Relaxed surfaces of ScIr5Ge2Cs (P4/mmm)

Miller indices refer to the conventional cell with roughly a = 4.0 Å, c = 11.4 Å. A slab's termination, or an adsorbate's site, needn't be the most stable one. Unless it was free, the lattice is the bulk crystal's, which may come from another functional.

A (001) slab (2 Cs, 4 Ge, 10 Ir and 2 Sc atoms), relaxed in r2SCAN:
18
Lattice="5.6095 0 0 0 5.6095 0 0 0 28.0018" pbc="T T F"
Cs 2.805 0 8.494
Ge 0 0 10.619
Ge 2.805 2.805 10.619
Ir 1.397 1.408 12.086
Ir 4.212 1.408 12.086
Ir 1.397 4.202 12.086
Ir 4.212 4.202 12.086
Sc 0 0 14.001
Ir 2.805 0 13.99
Ir 0 2.805 14.012
Sc 2.805 2.805 14.001
Ir 1.408 1.397 15.916
Ir 4.202 1.397 15.916
Ir 1.408 4.212 15.916
Ir 4.202 4.212 15.916
Ge 0 0 17.383
Ge 2.805 2.805 17.383
Cs 0 2.805 19.508

A (201) slab (12 Cs, 24 Ge, 60 Ir and 12 Sc atoms), relaxed in r2SCAN:
108
Lattice="7.933 0 0 0 23.5796 0 0 0 28.1099" pbc="T T F"
Cs 1.983 7.146 7.178
Ge 0 20.108 8.164
Ge 3.966 20.108 8.164
Ir 0 9.623 8.966
Ir 3.967 9.623 8.966
Ir 5.95 20.873 9.148
Ir 1.983 20.871 9.15
Sc 0 22.955 9.168
Sc 3.966 22.955 9.168
Ge 3.968 2.382 9.256
Ge 7.932 2.382 9.256
Ir 1.983 11.242 9.384
Ir 5.95 11.256 9.378
Ir 0.002 12.918 9.581
Ir 3.964 12.918 9.581
Cs 1.983 17.012 9.709
Cs 5.95 17.018 9.711
Ir 1.983 1.33 9.918
Ir 5.95 1.328 9.92
Ge 3.978 7.566 10.345
Ge 7.921 7.566 10.345
Ir 1.983 9.002 10.775
Ir 5.95 9.016 10.768
Ir 0 20.709 10.868
Ir 3.967 20.709 10.868
Ir 1.983 22.583 11.165
Ir 5.95 22.582 11.166
Sc 0.002 10.89 11.263
Sc 3.964 10.89 11.263
Ir 1.983 12.815 11.494
Ir 5.95 12.816 11.495
Ir 0 0.853 11.588
Ir 3.966 0.853 11.588
Ge 0 14.302 11.617
Ge 3.966 14.302 11.617
Cs 1.983 4.713 11.826
Cs 5.95 4.722 11.76
Ge 0 18.846 12.445
Ge 3.966 18.846 12.445
Ir 0 8.596 12.657
Ir 3.966 8.596 12.657
Ir 1.983 20.292 12.759
Ir 5.95 20.291 12.758
Ir 1.983 10.53 13.107
Ir 5.95 10.531 13.105
Sc 0 22.202 13.132
Sc 3.967 22.202 13.132
Ir 0 12.493 13.405
Ir 3.966 12.493 13.405
Ir 1.983 0.535 13.497
Ir 5.95 0.536 13.497
Ge 0.001 2 13.755
Ge 3.965 2 13.755
Cs 1.983 16.184 14.056
Cs 5.95 16.183 14.054
Ge 3.968 6.787 14.355
Ge 7.932 6.787 14.355
Ir 1.983 8.251 14.613
Ir 5.95 8.252 14.613
Ir 0 19.874 14.705
Ir 3.966 19.874 14.705
Sc 0 10.165 14.978
Sc 3.966 10.165 14.978
Ir 1.983 21.836 15.005
Ir 5.95 21.837 15.003
Ir 1.983 12.076 15.351
Ir 5.95 12.075 15.351
Ir 0 0.191 15.452
Ir 3.967 0.191 15.452
Ge 0 13.521 15.665
Ge 3.967 13.521 15.665
Cs 1.983 4.065 16.35
Cs 5.95 4.074 16.284
Ir 0 7.934 16.522
Ir 3.967 7.934 16.522
Ge 0 18.065 16.493
Ge 3.967 18.065 16.493
Ir 1.983 19.551 16.615
Ir 5.95 19.552 16.616
Sc 3.969 21.477 16.847
Sc 7.931 21.477 16.847
Ir 1.983 9.785 16.944
Ir 5.95 9.784 16.944
Ir 0 11.658 17.242
Ir 3.966 11.658 17.242
Ir 1.983 23.351 17.342
Ir 5.95 23.365 17.335
Ge 0.012 1.221 17.765
Ge 3.955 1.221 17.765
Ir 1.983 7.459 18.19
Ir 5.95 7.457 18.192
Cs 1.983 15.349 18.399
Cs 5.95 15.355 18.401
Ir 3.969 19.449 18.529
Ir 7.931 19.449 18.529
Ir 1.983 21.111 18.732
Ir 5.95 21.125 18.726
Ge 0.001 6.406 18.854
Ge 3.965 6.406 18.854
Sc 0 9.411 18.942
Sc 3.967 9.411 18.942
Ir 1.983 11.494 18.962
Ir 5.95 11.496 18.96
Ir 0 22.744 19.144
Ir 3.966 22.744 19.144
Ge 0 12.259 19.946
Ge 3.967 12.259 19.946
Cs 5.95 1.642 20.932

A (110) slab (4 Cs, 8 Ge, 20 Ir and 4 Sc atoms), relaxed in r2SCAN:
36
Lattice="5.6095 0 0 0 11.6218 0 0 0 27.5989" pbc="T T F"
Ir 1.326 9.77 8.428
Ir 4.284 9.77 8.428
Cs 0 5.758 8.924
Sc 2.805 0.057 9.446
Ge 2.805 8.165 9.5
Ge 2.805 3.152 9.601
Ir 0 11.594 9.838
Ir 1.365 1.882 10.986
Ir 4.244 1.882 10.986
Ir 1.454 9.693 11.02
Ir 4.156 9.693 11.02
Ge 0 3.435 12.334
Cs 2.805 5.835 12.34
Ge 0 8.229 12.379
Ir 2.805 11.617 12.371
Sc 0 11.548 12.538
Ir 1.394 1.964 13.77
Ir 4.216 1.964 13.77
Ir 1.411 9.658 13.829
Ir 4.198 9.658 13.829
Sc 2.805 0.073 15.061
Ir 0 0.005 15.228
Ge 2.805 3.393 15.22
Cs 0 5.787 15.259
Ge 2.805 8.187 15.265
Ir 1.351 1.929 16.579
Ir 4.258 1.929 16.579
Ir 1.44 9.739 16.613
Ir 4.17 9.739 16.613
Ir 2.805 0.028 17.761
Ge 0 8.469 17.998
Ge 0 3.456 18.099
Sc 0 11.565 18.153
Cs 2.805 5.863 18.675
Ir 1.479 1.851 19.171
Ir 4.131 1.851 19.171

A (101) slab (3 Cs, 6 Ge, 15 Ir and 3 Sc atoms), relaxed in r2SCAN with the first 11 atoms held:
27
Lattice="3.9665 0 0 0 12.2801 0 0 0 27.4744" pbc="T T F"
Ir 0 12.174 11.777
Ge 0 6.524 11.944
Ir 1.983 7.902 12.414
Cs 1.983 3.578 13.034
Sc 0 9.718 13.034
Ir 1.983 11.533 13.654
Ge 0 0.631 14.124
Ir 0 7.262 14.291
Ir 1.983 9.077 14.911
Ir 0 10.893 15.53
Ge 0 5.243 15.698
Ge 0 8.384 7.814
Ir 1.983 9.007 8.896
Cs 1.983 5.221 9.016
Sc 0 11.074 9.194
Ge 0 1.813 9.831
Ir 1.983 0.596 10.218
Ir 0 8.572 10.583
Ir 1.983 10.388 11.129
Ir 1.983 6.628 16.153
Sc 0 8.475 16.695
Cs 1.983 2.33 17.198
Ir 1.983 10.258 17.391
Ir 0 6.193 17.992
Ge 0 11.615 17.988
Ir 1.983 7.839 18.476
Ir 0 9.417 19.114

A (112) slab (5 Cs, 10 Ge, 25 Ir and 5 Sc atoms), relaxed in r2SCAN:
45
Lattice="5.6095 0 0 0 12.9048 0 0 0 29.4174" pbc="T T F"
Ge 0 7.836 8.305
Cs 0 4.265 9.187
Ir 1.485 12.783 9.497
Ir 4.124 12.783 9.497
Sc 0 10.616 9.574
Ir 2.805 10.521 9.944
Ir 1.439 8.297 10.125
Ir 4.17 8.297 10.125
Ge 2.805 6.284 10.628
Ge 0 0.805 11.169
Ir 1.35 11.668 11.855
Ir 4.259 11.668 11.855
Cs 2.805 2.851 12.07
Ir 0 9.328 12.232
Sc 2.805 9.336 12.36
Ir 1.398 6.963 12.562
Ir 4.211 6.963 12.562
Ge 0 5.015 13.094
Ge 2.805 12.314 13.749
Ir 1.387 10.398 14.387
Ir 4.222 10.398 14.387
Cs 0 1.576 14.709
Sc 0 8.028 14.709
Ir 2.805 8.028 14.709
Ir 1.387 5.658 15.031
Ir 4.222 5.658 15.031
Ge 2.805 3.742 15.669
Ge 0 11.041 16.323
Ir 1.398 9.093 16.856
Ir 4.211 9.093 16.856
Sc 2.805 6.72 17.057
Ir 0 6.728 17.185
Cs 2.805 0.3 17.348
Ir 1.35 4.388 17.563
Ir 4.259 4.388 17.563
Ge 0 2.346 18.249
Ge 2.805 9.772 18.789
Ir 1.439 7.759 19.292
Ir 4.17 7.759 19.292
Ir 2.805 5.535 19.473
Sc 0 5.44 19.844
Ir 1.485 3.273 19.92
Ir 4.124 3.273 19.92
Cs 0 11.791 20.231
Ge 0 8.22 21.113

A (314) slab (9 Cs, 18 Ge, 45 Ir and 9 Sc atoms), relaxed in r2SCAN:
81
Lattice="12.5431 0 0 -2.5086 12.6586 0 0 0 25.9646" pbc="T T F"
Cs 0.659 6.881 7.472
Ge 10.038 4.679 8.064
Ge 2.416 10.881 8.289
Ir 5.721 3.214 8.397
Ir -0.361 3.572 8.421
Sc 1.241 1.314 8.57
Ir 7.568 1.469 8.714
Ir 6.836 12.176 8.908
Cs 8.85 8.124 9.109
Ge 6.279 5.479 9.158
Sc 10.238 1.962 9.295
Ir 8.186 3.877 9.347
Ge -1.311 11.134 9.364
Ir 3.811 2.036 9.501
Ir 1.932 3.794 9.494
Ir 0.862 12.194 9.507
Ir 3.43 12.494 9.728
Ir 9.284 12.493 9.813
Cs 5.002 8.785 10.305
Ge 2.527 6.034 10.391
Ir 10.672 4.418 10.475
Ir 4.397 4.46 10.468
Ir -0.004 2.368 10.792
Sc 6.257 2.455 10.849
Ir 8.227 0.479 11.019
Ir 1.579 0.27 11.136
Ge 7.482 11.423 11.132
Ge -1.198 6.569 11.482
Ir 0.66 4.948 11.621
Ir 6.855 5.013 11.591
Cs 1.263 9.304 11.661
Ir 4.32 0.774 11.882
Sc 2.532 2.87 11.909
Ir 8.787 2.969 11.85
Ir 10.679 0.951 12.127
Ge 3.826 11.985 12.136
Ir 9.437 5.489 12.629
Ge 7.541 7.119 12.59
Ir 3.172 5.497 12.711
Ir 5.017 3.48 12.982
Sc 11.289 3.48 12.982
Cs 10.035 9.809 12.982
Ir 0.597 1.471 13.336
Ir 6.863 1.463 13.254
Ge -0.015 12.5 13.374
Ir -0.644 6.009 13.838
Ge 3.7 7.633 13.829
Ir 1.248 3.991 14.115
Sc 7.502 4.09 14.055
Ir 5.715 6.186 14.083
Ir 9.374 2.012 14.343
Cs 6.262 10.315 14.303
Ir 3.179 1.947 14.373
Ge 11.233 0.391 14.482
Ir 8.455 6.69 14.828
Ge 0.044 8.196 14.833
Ir 1.807 6.481 14.946
Sc 3.777 4.506 15.116
Ir 10.039 4.592 15.172
Ir 5.638 2.5 15.497
Ir 11.906 2.542 15.49
Ge 7.508 0.926 15.574
Cs 2.524 10.834 15.659
Ir 4.096 7.125 16.237
Ir 10.785 7.126 16.152
Ir 8.102 3.166 16.47
Ir 6.223 4.924 16.464
Ir 6.664 7.425 16.457
Ir 1.848 3.083 16.618
Ge 8.837 8.484 16.6
Sc -0.203 4.998 16.67
Ge 3.755 1.482 16.807
Cs -1.324 11.495 16.856
Ir 0.69 7.442 17.057
Ir 2.467 5.491 17.25
Sc 8.794 5.647 17.395
Ir 10.396 3.388 17.544
Ir 4.313 3.746 17.568
Ge 5.11 8.737 17.675
Ge -0.004 2.281 17.9
Cs 9.376 0.08 18.492

A (212) slab (12 Cs, 24 Ge, 60 Ir and 12 Sc atoms), relaxed in r2SCAN:
108
Lattice="12.2801 0 0 -2.5624 17.5526 0 0 0 26.5595" pbc="T T F"
Sc 12.222 0.074 8.34
Cs 5.772 1.444 8.346
Cs 4.445 10.259 8.367
Ir 2.05 1.778 8.724
Ge 2.865 4.056 8.742
Ir 0.744 10.602 8.789
Ge 1.663 12.841 8.786
Ir 9.947 4.094 9.043
Ir 8.696 12.857 9.03
Ge 8.027 8.377 9.122
Ge 6.671 17.165 9.067
Ir -1.965 14.979 9.309
Ir -0.704 6.187 9.354
Ir 0.926 8.171 9.441
Ir -0.248 16.92 9.448
Sc 0.092 3.415 9.639
Ir 10.364 1.592 9.704
Sc -1.175 12.256 9.652
Ir 9.145 10.361 9.761
Ir 1.69 5.619 10.09
Ir 0.456 14.411 10.124
Cs 6.053 5.369 10.389
Ge 3.102 7.641 10.448
Ir 9.849 7.744 10.442
Cs 4.851 14.143 10.37
Ir 8.469 16.463 10.444
Ge 1.906 16.395 10.508
Ir 0.557 0.963 10.792
Ir -0.7 9.781 10.829
Ir 2.442 3.068 11.035
Ge 7.675 11.861 11.009
Ge 8.957 3.137 11.053
Ir 1.175 11.824 11.052
Ir 10.431 5.104 11.368
Ir 9.161 13.864 11.366
Sc -1.317 15.956 11.737
Sc 0.011 7.18 11.777
Ir 3.102 0.446 11.867
Ir 1.823 9.231 11.877
Ge 4.516 2.425 12.218
Ir 11.076 2.526 12.202
Ge 3.255 11.216 12.224
Ir 9.827 11.31 12.196
Cs 7.427 0.146 12.35
Cs 6.111 8.902 12.322
Ir 0.604 4.553 12.384
Ir -0.65 13.336 12.399
Ir 2.504 6.609 12.641
Ge 9.035 6.746 12.575
Ge 7.769 15.462 12.626
Ir 1.207 15.401 12.655
Ir 9.129 17.494 13.041
Ir 10.455 8.73 13.065
Sc 1.27 1.97 13.257
Sc 0.011 10.766 13.302
Ir 3.106 4.006 13.495
Ir 1.87 12.795 13.518
Ir 11.058 6.127 13.919
Ge 3.23 14.826 13.933
Ir 9.792 14.888 13.905
Ge 4.526 5.989 13.985
Cs 7.45 3.834 14.237
Ir 0.678 8.183 14.176
Cs 6.134 12.59 14.21
Ir -0.631 16.952 14.16
Ge 10.307 1.52 14.336
Ge 9.045 10.31 14.341
Ir 3.734 1.426 14.364
Ir 2.485 10.209 14.358
Ir 11.739 3.504 14.683
Ir 10.459 12.289 14.692
Sc 1.27 5.556 14.782
Sc 0.036 14.332 14.822
Ir 3.131 7.632 15.191
Ir 1.838 16.424 15.193
Ir 0.106 0.912 15.507
Ge 4.604 9.599 15.506
Ir -1.161 9.668 15.524
Ge 5.886 0.874 15.55
Ir 1.982 2.954 15.73
Ir 0.724 11.773 15.768
Ir 3.713 4.992 16.118
Ge 10.46 5.094 16.111
Ir 2.53 13.825 16.116
Ge 9.093 13.893 16.051
Cs 7.508 7.366 16.17
Cs 6.148 16.145 16.189
Ir -1.737 15.878 16.435
Ir -0.409 7.116 16.47
Ir 4.416 2.375 16.799
Sc 2.456 0.48 16.908
Sc 1.19 9.321 16.92
Ir 3.197 11.144 16.856
Ir 0.355 4.565 17.119
Ir -1.033 13.368 17.111
Ir 1.985 6.548 17.205
Ir 0.684 15.309 17.25
Ge 5.534 4.358 17.438
Ir 3.614 8.642 17.516
Ge 4.328 13.123 17.492
Ir 2.303 17.431 17.53
Ir 0.537 2.134 17.771
Ge 10.696 8.679 17.817
Ir -0.769 10.957 17.836
Ge 9.336 17.448 17.773
Cs 9.116 2.477 18.192
Cs 7.789 11.292 18.213
Sc 1.34 12.661 18.22

A (100) slab (3 Cs, 6 Ge, 15 Ir and 3 Sc atoms), relaxed in r2SCAN with the first 9 atoms held:
27
Lattice="3.9665 0 0 0 11.6218 0 0 0 26.2962" pbc="T T F"
Sc 0 0 12.156
Ir 1.983 1.918 12.156
Ge 0 3.375 12.156
Ge 0 8.247 12.156
Ir 1.983 9.704 12.156
Ir 1.983 0 14.14
Ir 0 1.918 14.14
Cs 1.983 5.811 14.14
Ir 0 9.704 14.14
Ge 0 2.974 7.656
Ge 0 8.648 7.656
Sc 0 0 8.128
Ir 1.983 2.076 8.502
Ir 1.983 9.546 8.502
Cs 1.983 5.811 9.714
Ir 1.983 0 10.14
Ir 0 1.887 10.215
Ir 0 9.735 10.215
Sc 0 0 16.018
Ir 1.983 1.935 16.113
Ir 1.983 9.687 16.113
Ge 0 3.412 16.207
Ge 0 8.209 16.207
Ir 1.983 0 17.911
Ir 0 1.71 18.002
Ir 0 9.912 18.002
Cs 1.983 5.811 18.319

A (201) slab (6 Cs, 12 Ge, 30 Ir and 6 Sc atoms), relaxed in r2SCAN with the first 22 atoms held:
54
Lattice="3.9665 0 0 0 23.5796 0 0 0 29.0003" pbc="T T F"
Ir 1.983 10.455 12.423
Sc 0 22.245 12.423
Ir 1.983 0.557 12.745
Ir 0 12.346 12.745
Ge 0 1.992 12.99
Cs 1.983 16.183 13.4
Ge 0 6.795 13.81
Ir 1.983 8.231 14.055
Ir 0 20.021 14.055
Sc 0 10.122 14.378
Ir 1.983 21.912 14.378
Ir 0 0.223 14.7
Ir 1.983 12.013 14.7
Ge 0 13.448 14.945
Cs 1.983 4.06 15.355
Ge 0 18.251 15.765
Ir 0 7.897 16.01
Ir 1.983 19.687 16.01
Ir 1.983 9.788 16.333
Sc 0 21.578 16.333
Ir 0 11.679 16.655
Ir 1.983 23.469 16.655
Ir 0 9.506 8.317
Ir 1.983 11.157 8.727
Ir 0 12.842 8.928
Cs 1.983 16.904 9.261
Ge 0 7.478 9.724
Ir 1.983 8.91 10.143
Ir 0 20.849 10.253
Sc 0 10.779 10.58
Ir 1.983 22.548 10.607
Ir 1.983 12.717 10.827
Ir 0 0.71 10.859
Ge 0 14.198 10.991
Cs 1.983 4.667 11.06
Ge 0 18.9 11.774
Ir 0 8.525 12.05
Ir 1.983 20.342 12.098
Ge 0 1.346 16.913
Ir 1.983 7.463 17.652
Cs 1.983 15.425 17.776
Ir 0 19.394 17.93
Ge 0 6.326 18.24
Ir 1.983 11.526 18.342
Ir 1.983 21.245 18.32
Sc 0 9.404 18.356
Ir 0 23.118 18.564
Ge 0 12.261 19.345
Cs 1.983 3.116 19.586
Ir 1.983 18.933 19.589
Ge 0 17.89 20.26
Sc 0 20.902 20.325
Ir 1.983 22.977 20.3
Ge 0 0.19 21.264

A (201) slab (9 Cs, 18 Ge, 45 Ir and 9 Sc atoms), relaxed in r2SCAN with the first 19 atoms held:
81
Lattice="3.9665 0 0 0 23.5796 0 0 0 34.8652" pbc="T T F"
Cs 1.983 4.06 15.355
Ge 0 18.251 15.765
Ir 0 7.897 16.01
Ir 1.983 19.687 16.01
Ir 1.983 9.788 16.333
Sc 0 21.578 16.333
Ir 0 11.679 16.655
Ir 1.983 23.469 16.655
Ge 0 1.325 16.9
Cs 1.983 15.516 17.31
Ge 0 6.128 17.72
Ir 1.983 7.564 17.965
Ir 0 19.353 17.965
Sc 0 9.455 18.288
Ir 1.983 21.244 18.288
Ir 1.983 11.345 18.61
Ir 0 23.135 18.61
Ge 0 12.781 18.855
Cs 1.983 3.393 19.265
Ir 0 9.605 8.36
Ir 1.983 11.233 8.792
Ir 0 12.901 8.977
Cs 1.983 16.887 9.22
Ge 0 7.553 9.723
Ir 1.983 8.981 10.171
Ir 0 20.895 10.296
Sc 0 10.845 10.655
Ir 1.983 22.541 10.689
Ir 0 0.647 10.876
Ir 1.983 12.789 10.883
Cs 1.983 4.748 11.044
Ge 0 14.276 11.02
Ge 0 18.884 11.724
Ir 0 8.565 12.065
Ir 1.983 20.327 12.112
Ir 1.983 10.5 12.506
Sc 0 22.219 12.569
Ir 1.983 0.573 12.772
Ir 0 12.454 12.787
Ge 0 2.068 12.897
Cs 1.983 16.233 13.38
Ge 0 6.8 13.786
Ir 0 19.97 14.016
Ir 1.983 8.237 14.053
Sc 0 10.13 14.385
Ir 1.983 21.901 14.43
Ir 0 0.278 14.684
Ir 1.983 12.039 14.746
Ge 0 13.493 15.002
Ge 0 17.547 19.642
Ir 0 7.222 19.918
Ir 1.983 19.006 19.881
Ir 1.983 9.122 20.235
Sc 0 20.899 20.229
Ir 0 11.018 20.565
Ir 1.983 22.782 20.559
Ge 0 0.655 20.845
Cs 1.983 14.925 21.356
Ge 0 5.42 21.632
Ir 1.983 6.891 21.845
Ir 0 18.676 21.81
Sc 0 8.788 22.179
Ir 1.983 20.516 22.214
Ir 1.983 10.691 22.495
Ir 0 22.4 22.472
Ge 0 12.142 22.775
Ir 1.983 18.235 23.517
Cs 1.983 2.601 23.67
Ir 0 6.6 23.771
Ge 0 17.09 24.07
Ir 1.983 8.452 24.162
Ir 1.983 22.218 24.197
Sc 0 20.129 24.252
Ir 0 10.323 24.412
Ge 0 23.019 25.158
Ir 1.983 6.164 25.445
Cs 1.983 13.887 25.47
Ge 0 5.095 26.09
Sc 0 8.103 26.201
Ir 1.983 10.152 26.154
Ge 0 10.973 27.104

A (111) slab (8 Cs, 16 Ge, 40 Ir and 8 Sc atoms), relaxed in r2SCAN:
72
Lattice="11.2189 0 0 2.8047 11.9555 0 0 0 27.2858" pbc="T T F"
Cs 11.22 9.114 6.625
Ge 2.839 7.752 8.746
Ge 8.38 7.755 8.747
Ir 1.486 0.848 8.909
Ir 7.088 0.838 8.901
Ir 9.736 0.835 8.896
Ir 4.128 0.85 8.913
Sc 2.818 10.729 9.472
Sc 8.401 10.729 9.474
Ir 5.61 10.693 9.833
Ir 11.218 10.687 9.825
Ge 11.215 2.111 10.344
Cs 2.808 4.391 10.299
Cs 8.411 4.396 10.293
Ge 5.613 2.111 10.355
Ir 9.85 8.56 10.439
Ir 12.586 8.558 10.435
Ir 4.251 8.558 10.455
Ir 6.97 8.56 10.459
Ge 5.612 6.699 11.349
Ge 11.217 6.708 11.336
Ir 1.362 0.283 11.458
Ir 4.248 0.281 11.462
Ir 6.969 0.278 11.456
Ir 9.859 0.28 11.452
Ir 2.807 10.028 12.267
Ir 8.412 10.028 12.275
Sc 11.218 10.04 12.447
Sc 5.611 10.051 12.454
Ir 4.219 7.758 13.114
Ir 7.002 7.759 13.119
Ir 9.823 7.757 13.109
Ir 12.613 7.756 13.104
Ge 2.804 1.35 13.167
Ge 8.414 1.347 13.158
Cs 5.613 3.672 13.65
Cs 11.216 3.677 13.636
Ge 2.805 6 14.119
Ge 8.414 6.003 14.128
Ir 4.196 11.547 14.172
Ir 7.02 11.549 14.182
Ir 9.81 11.548 14.177
Ir 12.631 11.546 14.167
Sc 2.804 9.254 14.832
Sc 8.416 9.265 14.839
Ir 5.607 9.277 15.019
Ir 11.221 9.277 15.011
Ir 4.248 7.066 15.828
Ir 6.969 7.07 15.834
Ir 9.86 7.072 15.83
Ir 12.58 7.068 15.824
Ge 5.611 0.642 15.95
Ge 11.217 0.651 15.937
Ir 4.164 10.747 16.83
Ir 9.783 10.745 16.847
Ir 12.663 10.745 16.827
Ge 5.613 5.239 16.941
Ge 11.215 5.238 16.931
Ir 7.047 10.747 16.851
Cs 2.801 2.958 16.987
Cs 8.417 2.953 16.993
Ir 2.804 8.612 17.452
Ir 8.415 8.618 17.461
Sc 5.596 8.576 17.814
Sc 11.232 8.576 17.812
Ir 4.124 6.502 18.377
Ir 7.092 6.514 18.389
Ir 9.74 6.512 18.385
Ir 12.7 6.499 18.372
Ge 11.253 11.55 18.539
Ge 5.575 11.553 18.54
Cs 8.413 10.191 20.66

A (313) slab (9 Cs, 18 Ge, 45 Ir and 9 Sc atoms), relaxed in r2SCAN with the first 35 atoms held:
81
Lattice="12.2801 0 0 -1.2812 12.4775 0 0 0 27.1199" pbc="T T F"
Ge 0.631 10.152 11.622
Ir -0.106 1.88 11.77
Ir 7.902 3.964 11.781
Sc 9.718 6.041 11.776
Ir -0.747 8.119 11.77
Ir 7.262 10.202 11.781
Ir 9.077 12.28 11.776
Ge 6.524 1.931 11.929
Cs 3.578 4.15 12.372
Ge 0.631 6.369 12.815
Ir 7.902 0.181 12.975
Sc 9.718 2.259 12.969
Ir 11.533 4.336 12.963
Ir 7.262 6.42 12.975
Ir 9.077 8.497 12.969
Ir 10.893 10.575 12.963
Ge 5.243 10.626 13.123
Cs 3.578 0.367 13.566
Ge 0.631 2.587 14.009
Ir 11.533 0.554 14.157
Ir 7.262 2.637 14.168
Ir 9.077 4.715 14.162
Ir 10.893 6.793 14.157
Ir 6.621 8.876 14.168
Sc 8.436 10.954 14.162
Ge 5.243 6.843 14.316
Cs 2.296 9.062 14.759
Ge -0.65 11.281 15.202
Ir 10.893 3.01 15.35
Ir 10.252 9.249 15.35
Ir 9.077 0.932 15.356
Ir 6.621 5.093 15.361
Sc 8.436 7.171 15.356
Ir 5.98 11.332 15.361
Ge 5.243 3.06 15.509
Cs 5.221 3.546 8.102
Ge 8.071 0.78 8.211
Sc 10.972 4.823 8.298
Ir 0.998 0.749 8.403
Ir 8.73 9.126 8.367
Ir 8.878 3.041 8.476
Ir 10.358 11.154 8.47
Ge 1.706 5.174 9.059
Sc 10.857 1.291 9.176
Ir 0.57 3.145 9.424
Ge 6.536 9.478 9.439
Ir 7.96 11.533 9.358
Ir 8.596 5.354 9.478
Ir 10.306 7.37 9.489
Ir -0.29 9.414 9.47
Cs 3.622 11.736 9.556
Ge 2.007 1.43 10.507
Ir -0.1 5.724 10.505
Ir 8.535 1.461 10.604
Ir 10.394 3.596 10.608
Ir 7.891 7.747 10.58
Ir -0.771 11.935 10.609
Ge 6.495 5.733 10.73
Sc 9.692 9.829 10.707
Cs 3.554 7.915 10.907
Ir 7.791 9.569 16.342
Cs 2.275 5.323 16.356
Ge -0.736 7.522 16.517
Ir 6.613 1.339 16.555
Ir 10.2 5.464 16.59
Ir 5.987 7.52 16.602
Ir 9.579 11.484 16.632
Sc 8.531 3.263 16.7
Ge 4.405 11.738 17.343
Ir 10.728 1.442 17.426
Ir 7.775 5.888 17.536
Cs 2.146 1.208 17.584
Ir 6.173 3.814 17.591
Ir 9.356 7.955 17.679
Sc 8.483 0.011 17.848
Ge 11.264 3.748 17.805
Ir 5.854 9.935 17.917
Ge 4.449 8.086 18.321
Ir 8.341 10.21 18.732
Ge 9.776 12.123 19.104
Cs -0.518 8.883 19.949
